Relaxed surfaces of Ag2ZnSnTe3S (Cm)

Miller indices refer to the conventional cell with roughly a = 8.6 Å, b = 8.8 Å, c = 7.7 Å, beta = 123.6°. A slab's termination, or an adsorbate's site, needn't be the most stable one. Unless it was free, the lattice is the bulk crystal's, which may come from another functional.

A (001) slab with O added as an adsorbate (4 Ag, 1 O, 2 S, 2 Sn, 6 Te and 2 Zn atoms), relaxed in RPBE with the first 11 atoms held:
17
Lattice="6.2415 0 0 -0.1594 6.2395 0 0 0 27.4972" pbc="T T F"
Ag 4.705 1.479 7.151
Te 0.214 3.327 7.749
Te 2.64 6.038 7.768
Sn 4.502 4.618 9.398
Zn 1.648 1.691 9.465
S 3.046 3.125 10.849
Te 0.051 0.053 11.05
Ag 4.515 1.729 12.499
Ag 1.613 4.558 12.499
Te 6.134 3.217 14.32
Te 3.06 6.214 14.32
Sn 1.349 1.373 15.909
Zn 4.663 4.803 16.078
S 6.009 0.177 17.38
O 2.603 1.864 17.43
Te 3.557 3.462 18.146
Ag 1.503 5.117 18.125

A (001) slab with O added as an adsorbate (4 Ag, 1 O, 2 S, 2 Sn, 6 Te and 2 Zn atoms), relaxed in RPBE with the first 11 atoms held:
17
Lattice="6.2415 0 0 -0.1594 6.2395 0 0 0 27.4972" pbc="T T F"
Ag 4.705 1.479 7.151
Te 0.214 3.327 7.749
Te 2.64 6.038 7.768
Sn 4.502 4.618 9.398
Zn 1.648 1.691 9.465
S 3.046 3.125 10.849
Te 0.051 0.053 11.05
Ag 4.515 1.729 12.499
Ag 1.613 4.558 12.499
Te 6.134 3.217 14.32
Te 3.06 6.214 14.32
Sn 1.433 1.496 15.959
Zn 4.754 4.917 16.027
S 6.079 0.257 17.396
O 4.412 3.587 17.431
Ag 1.08 4.646 18.043
Te 2.874 2.702 18.186

A (001) slab with O added as an adsorbate (4 Ag, 1 O, 2 S, 2 Sn, 6 Te and 2 Zn atoms), relaxed in RPBE with the first 13 atoms held:
17
Lattice="6.2415 0 0 -0.1594 6.2395 0 0 0 27.4972" pbc="T T F"
Ag 1.387 4.804 7.081
Te 3.279 2.993 7.326
S 6.117 0.189 7.639
Zn 4.713 4.835 8.984
Sn 1.485 1.523 9.051
Te 6.134 3.217 10.677
Te 3.06 6.214 10.677
Ag 4.515 1.729 12.499
Ag 1.613 4.558 12.499
Te 0.051 0.053 13.947
S 3.046 3.125 14.149
Zn 1.648 1.691 15.532
Sn 4.502 4.618 15.599
O 1.284 2.683 17.169
Te 2.574 5.902 17.174
Ag 4.253 1.678 17.921
Te 5.999 3.657 17.861

A (001) slab (4 Ag, 2 S, 2 Sn, 6 Te and 2 Zn atoms), relaxed in RPBE with the first 11 atoms held:
16
Lattice="6.2415 0 0 -0.1594 6.2395 0 0 0 27.4972" pbc="T T F"
Ag 4.705 1.479 7.151
Te 0.214 3.327 7.749
Te 2.64 6.038 7.768
Sn 4.502 4.618 9.398
Zn 1.648 1.691 9.465
S 3.046 3.125 10.849
Te 0.051 0.053 11.05
Ag 4.515 1.729 12.499
Ag 1.613 4.558 12.499
Te 6.134 3.217 14.32
Te 3.06 6.214 14.32
Sn 1.486 1.529 15.957
Zn 4.667 4.793 16.057
S 6.113 0.18 17.357
Te 3.272 2.98 17.711
Ag 1.377 4.793 17.908

A (001) slab with CO added as an adsorbate (4 Ag, 1 C, 1 O, 2 S, 2 Sn, 6 Te and 2 Zn atoms), relaxed in RPBE with the first 13 atoms held:
18
Lattice="6.2415 0 0 -0.1594 6.2395 0 0 0 27.4972" pbc="T T F"
Ag 1.387 4.804 7.081
Te 3.279 2.993 7.326
S 6.117 0.189 7.639
Zn 4.713 4.835 8.984
Sn 1.485 1.523 9.051
Te 6.134 3.217 10.677
Te 3.06 6.214 10.677
Ag 4.515 1.729 12.499
Ag 1.613 4.558 12.499
Te 0.051 0.053 13.947
S 3.046 3.125 14.149
Zn 1.648 1.691 15.532
Sn 4.502 4.618 15.599
Te 0.118 3.227 17.243
Te 2.752 6.161 17.225
Ag 4.997 1.209 18.489
C 5.478 0.381 20.39
O 5.52 5.94 21.289

A (001) slab with CO added as an adsorbate (4 Ag, 1 C, 1 O, 2 S, 2 Sn, 6 Te and 2 Zn atoms), relaxed in RPBE with the first 11 atoms held:
18
Lattice="6.2415 0 0 -0.1594 6.2395 0 0 0 27.4972" pbc="T T F"
Ag 4.705 1.479 7.151
Te 0.214 3.327 7.749
Te 2.64 6.038 7.768
Sn 4.502 4.618 9.398
Zn 1.648 1.691 9.465
S 3.046 3.125 10.849
Te 0.051 0.053 11.05
Ag 4.515 1.729 12.499
Ag 1.613 4.558 12.499
Te 6.134 3.217 14.32
Te 3.06 6.214 14.32
Sn 1.48 1.523 15.944
Zn 4.689 4.81 16.038
S 6.17 0.129 17.342
Te 3.216 3.049 17.667
Ag 1.385 4.885 18.53
C 1.699 5.272 20.675
O 2.43 5.655 21.47

A (001) slab (4 Ag, 2 S, 2 Sn, 6 Te and 2 Zn atoms), relaxed in RPBE with the first 13 atoms held:
16
Lattice="6.2415 0 0 -0.1594 6.2395 0 0 0 27.4972" pbc="T T F"
Ag 1.387 4.804 7.081
Te 3.279 2.993 7.326
S 6.117 0.189 7.639
Zn 4.713 4.835 8.984
Sn 1.485 1.523 9.051
Te 6.134 3.217 10.677
Te 3.06 6.214 10.677
Ag 4.515 1.729 12.499
Ag 1.613 4.558 12.499
Te 0.051 0.053 13.947
S 3.046 3.125 14.149
Zn 1.648 1.691 15.532
Sn 4.502 4.618 15.599
Te 0.212 3.326 17.249
Te 2.638 6.035 17.229
Ag 4.703 1.479 17.842

A (001) slab with N added as an adsorbate (4 Ag, 1 N, 2 S, 2 Sn, 6 Te and 2 Zn atoms), relaxed in RPBE with the first 11 atoms held:
17
Lattice="6.2415 0 0 -0.1594 6.2395 0 0 0 27.4972" pbc="T T F"
Ag 4.705 1.479 7.151
Te 0.214 3.327 7.749
Te 2.64 6.038 7.768
Sn 4.502 4.618 9.398
Zn 1.648 1.691 9.465
S 3.046 3.125 10.849
Te 0.051 0.053 11.05
Ag 4.515 1.729 12.499
Ag 1.613 4.558 12.499
Te 6.134 3.217 14.32
Te 3.06 6.214 14.32
N 2.435 0.46 16.11
Sn 1.03 1.938 16.536
Zn 3.576 5.814 17.304
S 5.552 0.845 18.126
Te 2.63 3.513 18.436
Ag 0.66 5.267 18.546

A (001) slab with N added as an adsorbate (4 Ag, 1 N, 2 S, 2 Sn, 6 Te and 2 Zn atoms), relaxed in RPBE with the first 13 atoms held:
17
Lattice="6.2415 0 0 -0.1594 6.2395 0 0 0 27.4972" pbc="T T F"
Ag 1.387 4.804 7.081
Te 3.279 2.993 7.326
S 6.117 0.189 7.639
Zn 4.713 4.835 8.984
Sn 1.485 1.523 9.051
Te 6.134 3.217 10.677
Te 3.06 6.214 10.677
Ag 4.515 1.729 12.499
Ag 1.613 4.558 12.499
Te 0.051 0.053 13.947
S 3.046 3.125 14.149
Zn 1.648 1.691 15.532
Sn 4.502 4.618 15.599
Te 2.58 6.001 17.208
N 5.226 3.79 17.382
Ag 4.194 1.912 17.647
Te 0.771 2.849 17.734

A (001) slab with N added as an adsorbate (4 Ag, 1 N, 2 S, 2 Sn, 6 Te and 2 Zn atoms), relaxed in RPBE with the first 11 atoms held:
17
Lattice="6.2415 0 0 -0.1594 6.2395 0 0 0 27.4972" pbc="T T F"
Ag 4.705 1.479 7.151
Te 0.214 3.327 7.749
Te 2.64 6.038 7.768
Sn 4.502 4.618 9.398
Zn 1.648 1.691 9.465
S 3.046 3.125 10.849
Te 0.051 0.053 11.05
Ag 4.515 1.729 12.499
Ag 1.613 4.558 12.499
Te 6.134 3.217 14.32
Te 3.06 6.214 14.32
Zn 4.76 4.913 15.951
Sn 1.49 1.508 16.077
S 6.154 0.096 17.401
N 2.168 2.477 17.817
Ag 0.976 4.299 17.813
Te 3.793 3.688 18.136

A (001) slab with C added as an adsorbate (4 Ag, 1 C, 2 S, 2 Sn, 6 Te and 2 Zn atoms), relaxed in RPBE with the first 11 atoms held:
17
Lattice="6.2415 0 0 -0.1594 6.2395 0 0 0 27.4972" pbc="T T F"
Ag 4.705 1.479 7.151
Te 0.214 3.327 7.749
Te 2.64 6.038 7.768
Sn 4.502 4.618 9.398
Zn 1.648 1.691 9.465
S 3.046 3.125 10.849
Te 0.051 0.053 11.05
Ag 4.515 1.729 12.499
Ag 1.613 4.558 12.499
Te 6.134 3.217 14.32
Te 3.06 6.214 14.32
Zn 5.08 5.232 15.751
Sn 1.6 1.664 16.036
S 0.269 0.004 17.353
C 2.829 2.694 17.556
Ag 2.871 4.855 17.755
Te 3.792 1.271 18.613

A (001) slab with C added as an adsorbate (4 Ag, 1 C, 2 S, 2 Sn, 6 Te and 2 Zn atoms), relaxed in RPBE with the first 13 atoms held:
17
Lattice="6.2415 0 0 -0.1594 6.2395 0 0 0 27.4972" pbc="T T F"
Ag 1.387 4.804 7.081
Te 3.279 2.993 7.326
S 6.117 0.189 7.639
Zn 4.713 4.835 8.984
Sn 1.485 1.523 9.051
Te 6.134 3.217 10.677
Te 3.06 6.214 10.677
Ag 4.515 1.729 12.499
Ag 1.613 4.558 12.499
Te 0.051 0.053 13.947
S 3.046 3.125 14.149
Zn 1.648 1.691 15.532
Sn 4.502 4.618 15.599
Te 2.563 6.042 17.221
C 5.174 3.578 17.418
Te 0.867 3.042 17.764
Ag 4.106 1.912 18.064

A (001) slab with C added as an adsorbate (4 Ag, 1 C, 2 S, 2 Sn, 6 Te and 2 Zn atoms), relaxed in RPBE with the first 11 atoms held:
17
Lattice="6.2415 0 0 -0.1594 6.2395 0 0 0 27.4972" pbc="T T F"
Ag 4.705 1.479 7.151
Te 0.214 3.327 7.749
Te 2.64 6.038 7.768
Sn 4.502 4.618 9.398
Zn 1.648 1.691 9.465
S 3.046 3.125 10.849
Te 0.051 0.053 11.05
Ag 4.515 1.729 12.499
Ag 1.613 4.558 12.499
Te 6.134 3.217 14.32
Te 3.06 6.214 14.32
Sn 2.206 2.306 15.868
Zn 4.454 4.552 15.869
S 0.223 1.169 17.305
C 0.586 5.966 17.945
Ag 2.668 5.415 18.083
Te 5.262 4.573 18.511

A (001) slab with H added as an adsorbate (4 Ag, 1 H, 2 S, 2 Sn, 6 Te and 2 Zn atoms), relaxed in RPBE with the first 11 atoms held:
17
Lattice="6.2415 0 0 -0.1594 6.2395 0 0 0 27.4972" pbc="T T F"
Ag 4.705 1.479 7.151
Te 0.214 3.327 7.749
Te 2.64 6.038 7.768
Sn 4.502 4.618 9.398
Zn 1.648 1.691 9.465
S 3.046 3.125 10.849
Te 0.051 0.053 11.05
Ag 4.515 1.729 12.499
Ag 1.613 4.558 12.499
Te 6.134 3.217 14.32
Te 3.06 6.214 14.32
Sn 1.208 1.215 16.004
Zn 4.37 4.545 16.078
Te 3.009 2.786 17.606
Ag 0.947 4.404 17.983
S 5.218 5.799 18.009
H 4.473 5.142 18.941

A (001) slab with H added as an adsorbate (4 Ag, 1 H, 2 S, 2 Sn, 6 Te and 2 Zn atoms), relaxed in RPBE with the first 11 atoms held:
17
Lattice="6.2415 0 0 -0.1594 6.2395 0 0 0 27.4972" pbc="T T F"
Ag 4.705 1.479 7.151
Te 0.214 3.327 7.749
Te 2.64 6.038 7.768
Sn 4.502 4.618 9.398
Zn 1.648 1.691 9.465
S 3.046 3.125 10.849
Te 0.051 0.053 11.05
Ag 4.515 1.729 12.499
Ag 1.613 4.558 12.499
Te 6.134 3.217 14.32
Te 3.06 6.214 14.32
Zn 4.908 4.974 16.015
Sn 1.738 1.817 16.083
S 0.132 0.273 17.263
Ag 1.813 5.113 17.991
H 3.685 2.403 18.171
Te 4.16 3.97 18.542

A (001) slab (4 Ag, 2 S, 2 Sn, 6 Te and 2 Zn atoms), relaxed in r2SCAN+rVV10 with the first 6 atoms held:
16
Lattice="6.037 0 0 -0.1679 6.0347 0 0 0 27.1568" pbc="T T F"
S 2.922 3.004 11.97
Te 0.049 0.05 12.206
Ag 4.334 1.705 13.578
Ag 1.584 4.38 13.578
Te 5.912 3.124 15.358
Te 2.958 5.997 15.358
Ag 1.3 4.572 8.447
Te 3.228 0.307 8.944
Te 5.745 2.652 8.957
Zn 1.563 1.599 10.61
Sn 4.358 4.463 10.568
Sn 1.421 1.457 16.951
Zn 4.503 4.623 17.071
S 0.033 5.859 18.358
Te 2.745 3.269 18.668
Ag 4.572 1.441 18.777

A (31-1) slab (8 Ag, 4 S, 4 Sn, 12 Te and 4 Zn atoms), relaxed in r2SCAN+rVV10 with the first 12 atoms held:
32
Lattice="7.7081 0 0 0.4042 11.5298 0 0 0 24.6795" pbc="T T F"
Ag 6.335 3.377 10.606
S 3.927 4.031 10.812
Zn 5.671 10.709 11.35
Te 3.137 11.468 11.525
Ag 4.181 6.333 11.765
Te 1.693 7.457 12.25
Sn 2.768 2.552 12.429
Te 0.187 3.432 12.895
Ag 1.476 10.045 13.221
S 6.776 10.699 13.427
Zn 0.407 5.847 13.964
Te 5.581 6.606 14.14
Te 2.563 1.787 7.397
Sn 4.938 11.361 7.749
S 1.313 8.93 8.066
Ag 3.651 8.995 8.556
Te 7.874 4.909 8.682
Ag 1.767 11.299 8.994
Zn 2.398 3.682 9.118
Te 6.481 0.752 9.644
Sn 0.458 7.442 9.757
Te 5.522 8.264 10.291
Ag 6.61 1.513 14.407
Te 3.993 2.573 14.925
Sn 5.73 9.246 15.038
Ag 3.453 5.389 15.233
Te 3.094 9.791 15.63
Zn 2.263 0.781 15.741
S 1.224 5.755 16.061
Ag 0.99 8.103 16.419
Te 7.699 1.099 16.931
Te 7.15 10.043 17.414

A (130) slab (8 Ag, 4 S, 4 Sn, 12 Te and 4 Zn atoms), relaxed in r2SCAN+rVV10 with the first 13 atoms held:
32
Lattice="7.6277 0 0 -0.703 11.4115 0 0 0 24.8023" pbc="T T F"
Ag 2.298 4.167 10.486
Te 3.439 8.82 10.652
Zn 0.938 7.929 11.017
Ag -0.011 0.724 11.366
Te 2.624 1.572 11.396
S 0.982 5.752 11.909
Sn 6.313 4.889 12.263
Te -0.387 9.648 12.539
Ag 4.606 9.065 13.155
Te 6.45 2.307 13.321
Zn 3.949 1.415 13.687
Ag 2.298 5.622 14.036
Te 4.932 6.47 14.066
Te 2.255 0.867 7.32
Te 1.267 3.408 7.93
Te 0.277 7.884 8.491
Ag -0.19 10.511 8.552
Zn 6.649 2.836 9.053
S 6.215 0.615 9.191
Ag 5.445 7.566 9.4
Sn 3.144 11.406 9.568
Te 5.026 4.755 9.811
S 3.231 10.64 14.548
Sn 0.918 9.72 14.992
Te 2.693 3.115 15.26
Zn 6.753 5.898 15.845
Ag 0.091 2.202 15.893
Te 1.331 7.221 16.139
Ag 5.017 11.184 16.069
Sn 4.793 2.407 17.102
Te -0.188 11.134 17.085
S 6.57 4.119 17.205

A (110) slab (12 Ag, 6 S, 6 Sn, 18 Te and 6 Zn atoms), relaxed in r2SCAN+rVV10 with the first 22 atoms held:
48
Lattice="7.6277 0 0 -3.0112 11.1566 0 0 0 30.7838" pbc="T T F"
Te 6.45 3.811 11.914
Te 1.131 9.39 11.914
Zn 3.949 3.204 12.661
Zn -1.37 8.782 12.661
Te 2.624 5.441 13.175
Te -2.695 11.02 13.175
Ag -0.011 5.224 13.995
Ag 2.298 10.803 13.995
S 3.993 1.719 14.486
S -1.326 7.298 14.486
Sn 1.696 1.131 15.21
Sn 4.004 6.709 15.21
Te 0.316 3.381 16.036
Te 2.624 8.96 16.036
Ag 5.309 2.623 16.416
Ag -0.011 8.201 16.416
Te 4.142 4.948 17.375
Te -1.177 10.527 17.375
Zn 1.641 4.34 18.123
Zn 3.949 9.919 18.123
Te 5.635 1 18.636
Te 0.316 6.578 18.636
Te -0.213 10.487 7.289
Te 5.138 4.634 7.602
Zn 5.685 2.434 8.595
S 0.99 6.255 8.915
Ag -2.294 10.004 8.893
Ag 2.746 4.564 9.036
S 6.258 0.388 9.115
Sn 0.834 11.004 9.678
Sn -1.147 5.708 9.828
Te 2.698 2.265 10.551
Te 4.916 7.896 10.564
Ag 0.041 1.496 10.923
Ag 2.265 7.014 10.906
Ag 5.341 6.141 19.603
Ag 2.977 0.361 19.713
S 1.864 2.72 19.763
S 4.011 8.339 19.799
Sn -0.465 2.582 20.576
Sn 1.811 7.585 20.752
Ag -2.343 10 21.096
Zn 5.227 0.078 21.224
Ag 3.103 4.204 21.242
Te 5.71 4.554 21.784
Te 0.283 9.691 21.881
Te 7.189 0.756 22.685
Te 2.27 6.155 22.947

A (110) slab (16 Ag, 8 S, 8 Sn, 24 Te and 8 Zn atoms), relaxed in r2SCAN+rVV10 with the first 20 atoms held:
64
Lattice="7.6277 0 0 -3.0112 11.1566 0 0 0 36.245" pbc="T T F"
Sn 1.696 1.131 15.21
Sn 4.004 6.709 15.21
Te 0.316 3.381 16.036
Te 2.624 8.96 16.036
Ag 5.309 2.623 16.416
Ag -0.011 8.201 16.416
Te 4.142 4.948 17.375
Te -1.177 10.527 17.375
Zn 1.641 4.34 18.123
Zn 3.949 9.919 18.123
Te 5.635 1 18.636
Te 0.316 6.578 18.636
Ag 3.001 0.783 19.456
Ag 5.309 6.361 19.456
S 1.685 2.856 19.948
S 3.993 8.434 19.948
Sn -0.612 2.268 20.671
Sn 1.696 7.846 20.671
Te 5.635 4.518 21.498
Te 0.316 10.096 21.498
Te -0.35 10.343 7.409
Te 5.114 4.633 7.567
S 0.964 6.217 8.892
Zn 4.987 2.536 8.987
Ag 2.739 4.552 9.004
Ag -2.525 10.226 8.983
S 6.04 0.51 9.071
Sn -1.206 5.724 9.762
Sn 0.799 10.782 9.758
Te 4.903 7.938 10.547
Te 2.735 2.175 10.574
Ag -0.053 1.489 10.832
Ag 2.3 6.972 10.826
Te 6.439 3.834 11.866
Te 1.092 9.222 12.024
Zn 3.964 3.183 12.713
Zn -1.434 8.737 12.692
Te 2.674 5.448 13.14
Te -2.643 11.079 13.107
Ag 2.368 10.784 13.942
Ag 0.047 5.215 13.967
S 4.011 1.673 14.502
S -1.33 7.261 14.502
Ag 2.978 3.788 21.883
Ag -2.298 9.231 21.935
Te 7.216 0.483 22.825
Te 1.931 6.151 22.861
Zn -0.552 5.497 23.492
Zn 1.686 11.112 23.506
Te -1.97 7.621 24.159
Te 3.424 2.234 24.272
Ag 0.684 1.512 25.183
S -0.349 3.897 25.2
Ag 3.035 7.318 25.177
S 1.749 9.538 25.223
Sn 4.998 3.802 26.154
Sn -0.425 8.741 26.191
Ag 6.02 0.013 26.574
Ag 0.92 5.368 26.66
Zn 3.021 1.233 26.762
Te -1.956 10.844 27.32
Te 3.487 5.751 27.353
Te 4.993 1.919 28.224
Te 0.084 7.317 28.384

A (12-1) slab (12 Ag, 6 S, 6 Sn, 18 Te and 6 Zn atoms), relaxed in r2SCAN+rVV10 with the first 19 atoms held:
48
Lattice="7.6563 0 0 -1.6564 16.4817 0 0 0 25.3359" pbc="T T F"
Ag -0.001 0.998 10.77
Sn 4.584 13.644 10.883
Zn 1.778 5.281 10.958
Ag 2.999 9.497 11.188
Te 2.653 0.409 11.3
S 3.958 4.528 11.423
Te -0.453 12.817 11.393
Te 5.653 8.758 11.477
Ag 5.327 6.255 12.611
Sn 3.912 2.419 12.724
Zn -0.551 10.538 12.8
Ag 0.671 14.753 13.029
Te 0.325 5.665 13.142
Te 6.532 1.592 13.234
S 1.63 9.785 13.264
Te 3.325 14.015 13.318
Ag 2.999 11.512 14.453
Sn 1.584 7.676 14.566
Zn 4.777 15.795 14.641
Te 1.101 14.638 7.419
Sn 1.289 1.829 7.643
Te 4.092 2.116 7.622
S -0.798 10.17 7.902
Te 4.877 6.616 8.024
Ag -1.123 15.642 8.344
Ag 0.179 12.378 8.667
Zn 2.311 16.349 8.958
Sn -0.573 7.982 9.105
Ag 5.159 4.12 9.18
Zn 5.147 10.411 9.292
Te 2.272 7.38 9.352
Te 3.049 11.819 9.448
Te 0.213 3.597 9.612
S 4.513 15.754 9.649
Ag -0.236 3.629 14.986
Te 5.744 11.134 14.968
Te 2.551 2.74 15.139
Te 4.184 6.79 15.106
S -0.701 15.202 15.071
Ag 2.971 0.118 15.669
Zn 4.436 4.305 15.987
Ag 5.968 8.616 16.005
Sn -0.842 13.29 16.719
Te 2.089 12.769 16.809
Te 3.287 15.305 16.936
Ag -0.519 6.015 17.011
S 6.226 3.825 17.148
Te 0.775 8.315 17.114

A (13-2) slab (10 Ag, 5 S, 5 Sn, 15 Te and 5 Zn atoms), relaxed in r2SCAN+rVV10 with the first 14 atoms held:
40
Lattice="7.7081 0 0 2.3873 13.1329 0 0 0 25.485" pbc="T T F"
Ag 1.071 0.429 10.751
Te 8.969 9.248 11.124
Sn 7.599 11.669 11.398
Te 5.148 7.287 11.791
Ag 3.749 9.624 12.289
S 1.079 5.32 12.375
Zn 7.682 7.389 12.563
Te 5.046 3.19 12.774
Ag 3.487 5.463 13.046
Te 1.289 1.149 13.42
Sn 7.628 3.57 13.694
Te 7.564 12.32 14.087
Ag 3.777 1.525 14.585
S 3.495 10.354 14.671
Te 2.816 9.84 6.989
S 6.45 7.95 7.893
Te 2.684 5.801 8.184
Zn 4.957 9.582 8.324
Ag 8.962 8.142 8.529
Ag 9.659 11.76 8.559
Te 6.607 3.942 8.729
Te 2.702 2.183 9.233
Sn 5.25 6.277 9.189
S 6.333 0.271 10.087
Ag 1.319 4.364 10.064
Zn 5.109 2.37 10.183
Te 5.04 11.328 10.348
Zn 2.348 12.352 14.874
Te 7.566 8.43 14.99
Ag 5.812 10.599 15.572
Te 3.633 6.362 15.729
Ag 6.297 6.329 16.017
Te 7.739 4.073 16.444
Zn 2.644 4.152 16.412
Sn 2.287 8.913 16.475
Ag 6.272 1.859 16.86
Sn 2.504 0.18 17.015
S 3.823 2.335 17.065
Te 9.514 12.562 17.55
Te 6.845 11.536 18.015

A (22-3) slab (10 Ag, 5 S, 5 Sn, 15 Te and 5 Zn atoms), relaxed in r2SCAN+rVV10 with the first 8 atoms held:
40
Lattice="6.037 0 0 -0.2996 17.5871 0 0 0 23.4547" pbc="T T F"
Te 2.965 1.099 11.622
Zn 1.399 7.756 11.642
Ag 1.416 11.791 11.629
Te 2.79 14.195 11.577
Sn 1.091 16.378 11.58
Te 2.792 5.5 11.682
S 2.754 9.677 11.738
Ag 1.214 3.233 11.877
Te 2.947 1.271 6.675
Te 2.818 9.911 6.727
Te 2.939 14.466 7.313
S 3.125 5.419 7.495
Zn 2.102 3.363 7.8
Ag 1.994 7.6 7.925
Sn 1.857 12.058 8.049
Ag 1.556 16.802 8.009
Ag 4.199 0.9 9.069
Te -0.019 3.136 9.396
Ag 3.737 9.907 9.354
Sn 4.509 5.46 9.483
Te 5.83 7.909 9.488
Te 5.603 12.115 9.523
Zn 4.433 14.591 9.503
S 5.67 16.537 9.596
Te 5.831 7.448 13.732
Sn 4.263 9.732 13.746
Te 5.699 12.107 13.745
Zn 4.513 0.873 13.792
S 5.544 3.024 13.775
Te 5.572 16.249 13.865
Ag 4.191 5.205 14.121
Ag 3.703 14.081 14.232
Sn 1.696 3.045 14.822
Ag 1.797 7.571 15.533
Zn 1.634 12.124 15.481
Ag 1.763 16.028 15.46
Te 3.029 0.938 15.972
Te 2.941 9.928 16.15
Te 2.57 5.123 16.336
S 2.526 13.92 16.379

A (31-3) slab (10 Ag, 5 S, 5 Sn, 15 Te and 5 Zn atoms), relaxed in r2SCAN+rVV10 with the first 15 atoms held:
40
Lattice="7.6563 0 0 -2.3282 13.4485 0 0 0 25.5477" pbc="T T F"
Zn 4.106 0.007 10.723
Te 0.325 11.253 10.977
Ag -0.001 1.849 11.262
S 3.958 13.225 11.577
Sn 3.912 4.223 11.714
Te 2.653 1.783 12.052
Ag -0.001 6.501 12.518
Te 6.532 3.97 12.651
Zn 4.106 8.364 12.98
Te 2.653 6.161 13.234
Ag -0.001 10.205 13.519
S -1.37 8.133 13.834
Sn 3.912 12.579 13.97
Te 2.653 10.139 14.309
Ag 2.327 1.409 14.775
Te 4.611 12.495 7.512
Te 4.305 0.178 8.054
Te -0.023 3.124 8.534
Sn 1.307 0.641 8.64
Ag 4.895 2.704 8.641
Sn 1.692 9.624 9.008
Zn 1.527 5.049 9.242
S 3.825 4.837 9.305
Ag 5.215 6.905 9.601
Te 0.269 7.185 9.776
Ag 5.451 11.699 10.039
Te 4.135 9.224 10.488
Te -1.141 12.335 14.925
Zn 6.614 3.428 15.301
Te 5.049 1.119 15.478
Ag 2.362 4.932 15.719
S 0.985 2.978 16.106
Sn 6.212 7.339 16.197
Te 4.993 4.921 16.714
Te 1.175 7.122 16.991
Ag 2.215 9.721 17.022
Ag 1.838 12.752 17.146
Zn -1.019 10.945 17.173
Te 4.884 9.168 17.805
S 0.769 11.12 18.459

A (011) slab (10 Ag, 5 S, 5 Sn, 15 Te and 5 Zn atoms), relaxed in r2SCAN+rVV10 with the first 16 atoms held:
40
Lattice="8.418 0 0 -4.183 10.7519 0 0 0 26.0449" pbc="T T F"
Ag 4.218 1.936 10.818
S 4.19 9.794 10.953
Ag 0.009 1.54 11.109
Te 0.07 9.934 11.143
Te 6.336 2.877 12.335
Sn 2.021 5.474 12.385
Te 2.127 2.71 12.458
Zn -1.962 5.522 12.452
Ag 4.244 9.203 13.385
S -0.019 6.31 13.52
Te 4.279 6.45 13.71
Ag 0.035 8.808 13.677
Te -2.056 10.145 14.902
Zn 2.247 2.038 15.019
Sn 6.23 1.99 14.953
Te 2.153 9.978 15.025
Sn 6.111 1.57 6.693
Te 2.1 9.513 7.203
Te -2.114 9.624 7.168
Zn 2.201 1.328 7.927
S 4.179 2.349 8.308
Te -0.073 2.421 8.426
Ag 0.058 4.999 9.013
Ag 3.999 4.585 9.208
Zn 2.253 9.244 9.73
Te 2.144 6.473 9.803
Sn -2.187 8.947 9.811
Te -2.214 6.158 9.9
S 4.189 3.029 15.963
Ag 0.285 6.239 15.995
Te 0.058 3.172 16.192
Ag 3.986 5.704 16.331
Te -2.033 6.369 17.535
Sn -2.17 9.102 17.532
Zn 2.23 9.072 17.638
Ag 4.146 1.411 17.689
Ag 0.023 1.161 17.833
Te 2.049 6.499 17.98
S 4.22 9.755 18.773
Te 0.031 9.964 19.052

A (021) slab (6 Ag, 3 S, 3 Sn, 9 Te and 3 Zn atoms), relaxed in r2SCAN+rVV10 with the first 8 atoms held:
24
Lattice="7.7081 0 0 -0.0284 8.418 0 0 0 22.8504" pbc="T T F"
Ag 1.333 4.205 10.781
Zn 5.267 1.979 11.127
Sn 5.183 6.415 11.081
Ag 1.043 8.413 11.188
S 6.371 0.04 11.872
Te 2.733 2.092 11.898
Te 6.553 4.161 12.005
Te 2.602 6.3 12.069
Sn 7.52 2.339 6.855
Ag 3.64 0.11 8.041
Zn 7.644 6.228 8.125
S 0.937 4.23 8.222
Te 1.014 0.116 8.338
Te 5.055 6.274 8.253
Ag 3.33 4.138 8.409
Te 5.186 2.213 8.51
Ag 6.655 8.321 14.472
Sn 2.79 2.193 14.713
Ag 6.393 4.305 14.83
Zn 2.775 6.158 14.786
S 3.919 4.222 15.458
Te 0.163 2.111 15.644
Te 0.325 6.304 15.69
Te 4.078 8.355 15.678

A (132) slab (12 Ag, 6 S, 6 Sn, 18 Te and 6 Zn atoms), relaxed in r2SCAN+rVV10 with the first 18 atoms held:
48
Lattice="11.3947 0 0 -3.7388 10.9343 0 0 0 25.1247" pbc="T T F"
S 7.071 4.719 10.464
Zn 1.188 8.337 10.93
Te 2.813 6.245 11.021
Ag -3 9.668 11.026
Te -1.291 7.558 11.589
Sn 4.167 10.85 11.752
Te 5.991 8.798 12.087
Ag 4.025 1.099 12.276
S 1.876 10.099 12.33
Zn -0.268 2.783 12.795
Te 1.357 0.691 12.886
Ag 6.939 4.114 12.891
Te 8.648 2.004 13.454
Sn 2.711 5.296 13.617
Te 4.535 3.244 13.952
Ag -1.17 6.479 14.141
S 0.42 4.545 14.195
Zn 5.932 8.164 14.66
Te -0.973 6.928 7.435
Te 6.029 7.179 7.401
Sn 3.268 0.238 7.463
Zn 8.186 8.364 7.888
Te 1.119 8.732 8.265
Ag 4.019 8.722 8.311
S -2.628 10.417 8.598
Te 7.754 0.518 8.988
Ag 10.449 0.669 9.119
Te 3.967 2.045 9.611
Zn 6.423 2.74 9.624
Ag 2.085 3.926 9.907
Sn 9.414 5.516 9.853
Ag 5.437 6.849 10.098
Te -0.46 3.201 10.158
Te 7.529 6.02 14.798
Ag 1.69 10.26 14.863
Te 3.294 7.619 15.108
Sn -2.447 10.565 15.497
Ag 8.755 0.387 15.661
Te -0.442 8.721 15.718
Ag -0.483 2.798 16.077
S 6.758 9.678 16.193
Zn 4.359 2.561 16.571
Ag 4.02 5.944 16.936
Te 6.298 0.71 17.044
Te 1.861 1.73 17.206
Te 8.515 2.544 17.57
Sn 7.278 5.193 17.64
S 5.003 4.169 18.095
